Relaxed structures from a DFT study of a free-standing 1.27 nm thick (10-10) film of TaN (P-6m2); 10 atomic layers, unlike faces with the top one Ta-terminated

They can include metastable forms, forms that only their symmetry keeps from distorting, and reference structures, such as a clean host or a free molecule. Many lattices were held, and may come from another functional.

A film (5 N and 5 Ta atoms), relaxed in PBEsol:
10
Lattice="2.8862 0 0 0 2.9372 0 0 0 26" pbc="T T F"
N 1.443 1.469 7.702
Ta 0 0 8.284
N 1.443 0 10.037
Ta 0 1.469 10.867
N 1.443 1.469 12.567
Ta 0 0 13.403
N 1.443 0 15.101
Ta 0 1.469 15.95
N 1.443 1.469 17.618
Ta 0 0 18.472

A film (5 N and 5 Ta atoms, net moment 0.2 μB), relaxed in r2SCAN:
10
Lattice="2.8862 0 0 0 2.9372 0 0 0 26" pbc="T T F"
N 1.443 1.469 7.65
Ta 0 0 8.248
N 1.443 0 10.013
Ta 0 1.469 10.853
N 1.443 1.469 12.567
Ta 0 0 13.409
N 1.443 0 15.119
Ta 0 1.469 15.974
N 1.443 1.469 17.657
Ta 0 0 18.51
